Relaxed structures: P63/mmc Ti2AlN(0001) on Fm-3m ZrO2(111)

4 cells of Ti2AlN(0001) on 3 of ZrO2(111), with [2-1-10] along [1-21]; the film is strained by +4.6% and +4.6% in the plane and −2.4% along its normal. The learned potential PET-MAD placed the film on the substrate, for up to three pairs of terminations. DFT then relaxed up to 6 Å on each side of the interface, with the rest of the substrate held and the rest of the film rigid, and the same atoms of each slab alone.

The interface (8 Al, 8 N, 42 O, 16 Ti and 21 Zr atoms), relaxed in r2SCAN+rVV10:
95
Lattice="0 6.2226 0 -5.3889 -3.1113 0 0 0 46.08" pbc="T T F"
O -5.386 -1.037 7.04
O -3.59 2.074 7.04
O -1.793 5.186 7.04
Zr -3.594 -0.008 7.834
Zr -1.798 3.103 7.834
Zr -0.002 6.214 7.834
O -5.387 1.035 8.574
O -1.794 1.035 8.574
O -3.591 4.146 8.574
O -3.592 -0.002 9.981
O -5.388 3.109 9.981
O -1.796 3.109 9.981
Zr -3.597 -2.076 10.727
Zr -1.801 1.035 10.727
Zr -0.004 4.146 10.727
O -5.388 -1.039 11.456
O -3.592 2.073 11.456
O -1.796 5.184 11.456
O -3.593 -2.074 12.926
O -1.796 1.037 12.926
O 0 4.148 12.926
Zr -1.796 -1.037 13.659
Zr -3.593 2.074 13.659
Zr 0 2.074 13.659
O -3.593 0 14.393
O 0 0 14.393
O -1.796 3.111 14.393
O -1.796 -1.037 15.859
O -3.593 2.074 15.859
O 0 2.074 15.859
Zr -3.593 0 16.593
Zr 0 0 16.593
Zr -1.796 3.111 16.593
O -3.593 -2.074 17.326
O -1.796 1.037 17.326
O 0 4.148 17.326
O -3.593 0 18.793
O 0 0 18.793
O -1.796 3.111 18.793
Zr -3.593 -2.074 19.526
Zr -1.796 1.037 19.526
Zr 0 4.148 19.526
O -1.796 -1.037 20.259
O -3.593 2.074 20.259
O 0 2.074 20.259
O -1.794 1.034 21.716
O -0.031 4.149 21.697
O -3.569 4.15 21.745
Zr -1.808 -1.01 22.425
Zr -5.358 -1.029 22.453
Zr -3.602 2.058 22.468
O -3.642 0.064 23.158
O -1.742 3.071 23.223
O -0.007 6.192 23.158
O -1.904 -1.003 24.628
O -5.287 -1.138 24.739
O -3.578 2.15 24.763
Zr -1.75 3.096 25.362
Zr -0.146 6.123 25.359
Zr -3.646 0.014 25.512
O -0.076 4.164 26.035
O -1.69 1.035 26.489
O -3.197 4.244 26.674
Ti -5.237 -2.034 28.033
Ti -5.205 1.054 28.028
Ti -2.536 -0.435 28.075
Ti -2.539 2.537 28.074
N -1.631 4.144 29.149
N -4.293 -0.49 29.203
N -1.617 1.067 29.236
N -4.335 2.646 29.173
Ti -3.422 1.088 30.303
Ti -0.723 2.618 30.285
Ti -3.425 4.179 30.304
Ti -0.741 5.729 30.274
Al -5.219 -2.046 32.489
Al -2.525 -0.491 32.489
Al -5.219 1.065 32.489
Al -2.525 2.621 32.489
Ti -3.426 1.066 34.666
Ti -0.732 2.622 34.666
Ti -3.426 4.177 34.666
Ti -0.732 5.733 34.666
N -4.324 -0.488 35.767
N -1.629 1.068 35.767
N -4.324 2.623 35.767
N -1.629 4.179 35.767
Ti -5.221 -2.045 36.889
Ti -2.526 -0.489 36.889
Ti -5.221 1.066 36.889
Ti -2.526 2.622 36.889
Al -3.415 1.071 39.077
Al -0.721 2.626 39.077
Al -3.415 4.182 39.077
Al -0.721 5.738 39.077

The strained slab of P63/mmc Ti2AlN(0001) alone (8 Al, 8 N and 16 Ti atoms), relaxed in r2SCAN+rVV10:
32
Lattice="0 6.2226 0 -5.3889 -3.1113 0 0 0 24" pbc="T T F"
Ti -5.268 -2.028 6.492
Ti -2.574 -0.472 6.492
Ti -5.268 1.083 6.492
Ti -2.574 2.639 6.492
N -4.367 -0.467 7.557
N -1.673 1.089 7.557
N -4.367 2.644 7.557
N -1.673 4.2 7.557
Ti -3.467 1.091 8.68
Ti -0.773 2.647 8.68
Ti -3.467 4.202 8.68
Ti -0.773 5.758 8.68
Al -5.265 -2.025 10.887
Al -2.571 -0.469 10.887
Al -5.265 1.087 10.887
Al -2.571 2.642 10.887
Ti -3.472 1.087 13.063
Ti -0.778 2.643 13.063
Ti -3.472 4.199 13.063
Ti -0.778 5.754 13.063
N -4.37 -0.467 14.164
N -1.675 1.089 14.164
N -4.37 2.645 14.164
N -1.675 4.2 14.164
Ti -5.267 -2.024 15.286
Ti -2.572 -0.468 15.286
Ti -5.267 1.088 15.286
Ti -2.572 2.643 15.286
Al -3.462 1.092 17.474
Al -0.767 2.648 17.474
Al -3.462 4.204 17.474
Al -0.767 5.759 17.474

The interface (8 Al, 8 N, 42 O, 16 Ti and 21 Zr atoms), relaxed in r2SCAN+rVV10:
95
Lattice="0 6.2226 0 -5.3889 -3.1113 0 0 0 46.08" pbc="T T F"
O -5.386 -1.037 7.003
O -3.59 2.074 7.003
O -1.793 5.186 7.003
Zr -3.594 -0.008 7.797
Zr -1.798 3.103 7.797
Zr -0.002 6.214 7.797
O -5.387 1.035 8.537
O -1.794 1.035 8.537
O -3.591 4.146 8.537
O -3.592 -0.002 9.944
O -5.388 3.109 9.944
O -1.796 3.109 9.944
Zr -3.597 -2.076 10.69
Zr -1.801 1.035 10.69
Zr -0.004 4.146 10.69
O -5.388 -1.039 11.419
O -3.592 2.073 11.419
O -1.796 5.184 11.419
O -3.593 -2.074 12.889
O -1.796 1.037 12.889
O 0 4.148 12.889
Zr -1.796 -1.037 13.622
Zr -3.593 2.074 13.622
Zr 0 2.074 13.622
O -3.593 0 14.356
O 0 0 14.356
O -1.796 3.111 14.356
O -1.796 -1.037 15.822
O -3.593 2.074 15.822
O 0 2.074 15.822
Zr -3.593 0 16.556
Zr 0 0 16.556
Zr -1.796 3.111 16.556
O -3.593 -2.074 17.289
O -1.796 1.037 17.289
O 0 4.148 17.289
O -3.593 0 18.756
O 0 0 18.756
O -1.796 3.111 18.756
Zr -3.593 -2.074 19.489
Zr -1.796 1.037 19.489
Zr 0 4.148 19.489
O -1.796 -1.037 20.222
O -3.593 2.074 20.222
O 0 2.074 20.222
O -1.74 1.072 21.689
O -3.591 4.083 21.689
O -0.058 4.181 21.689
Zr -5.342 -1.006 22.407
Zr -1.847 -1.012 22.406
Zr -3.589 2.018 22.407
O -3.593 0 22.902
O 0 0.001 23.238
O -1.796 3.111 23.245
O -5.218 -0.939 24.665
O -1.966 -0.938 24.662
O -3.593 1.879 24.663
Zr -1.796 3.114 25.325
Zr -0.001 6.221 25.304
Zr -3.593 0.001 25.569
O -1.464 1.225 26.34
O -3.597 3.764 26.344
O -0.329 4.344 26.343
Al -1.167 1.442 28.191
Al -3.561 3.381 28.192
Al -0.675 4.515 28.194
Al -3.596 -0.003 28.342
Ti -4.529 -1.544 30.348
Ti -1.788 -0.041 30.343
Ti -4.455 1.588 30.341
Ti -1.79 3.113 30.275
N -2.679 1.555 31.473
N -0.004 3.124 31.468
N -2.699 4.655 31.469
N 0 6.221 31.454
Ti -3.591 0 32.58
Ti -0.901 1.556 32.581
Ti -3.587 3.113 32.581
Ti -0.896 4.661 32.579
Al -4.489 -1.556 34.774
Al -1.794 0 34.774
Al -4.489 1.556 34.774
Al -1.794 3.111 34.774
Ti -3.593 -0.003 36.974
Ti -0.898 1.552 36.974
Ti -3.593 3.108 36.974
Ti -0.898 4.664 36.974
N -2.695 1.554 38.054
N -0.001 3.11 38.054
N -2.695 4.665 38.054
N -0.001 6.221 38.054
Ti -4.489 -1.562 39.136
Ti -1.795 -0.006 39.136
Ti -4.489 1.55 39.136
Ti -1.795 3.105 39.136

The strained slab of P63/mmc Ti2AlN(0001) alone (8 Al, 8 N and 16 Ti atoms), relaxed in r2SCAN+rVV10:
32
Lattice="0 6.2226 0 -5.3889 -3.1113 0 0 0 24" pbc="T T F"
Al -3.592 -0.001 6.538
Al -0.898 1.555 6.538
Al -3.591 3.11 6.538
Al -0.899 4.665 6.538
Ti -4.49 -1.552 8.699
Ti -1.796 0.003 8.699
Ti -4.49 1.559 8.699
Ti -1.796 3.114 8.7
N -2.694 -1.553 9.822
N 0 0.002 9.822
N -2.694 1.558 9.822
N 0 3.114 9.822
Ti -3.593 0.002 10.925
Ti -0.898 1.557 10.925
Ti -3.593 3.113 10.925
Ti -0.898 4.669 10.925
Al -4.491 -1.552 13.112
Al -1.797 0.003 13.112
Al -4.491 1.559 13.112
Al -1.797 3.115 13.112
Ti -3.595 0 15.313
Ti -0.901 1.556 15.313
Ti -3.595 3.112 15.313
Ti -0.901 4.667 15.313
N -2.697 -1.554 16.393
N -0.003 0.002 16.393
N -2.697 1.558 16.393
N -0.003 3.113 16.393
Ti -4.491 -1.558 17.474
Ti -1.797 -0.003 17.474
Ti -4.491 1.553 17.474
Ti -1.797 3.109 17.474
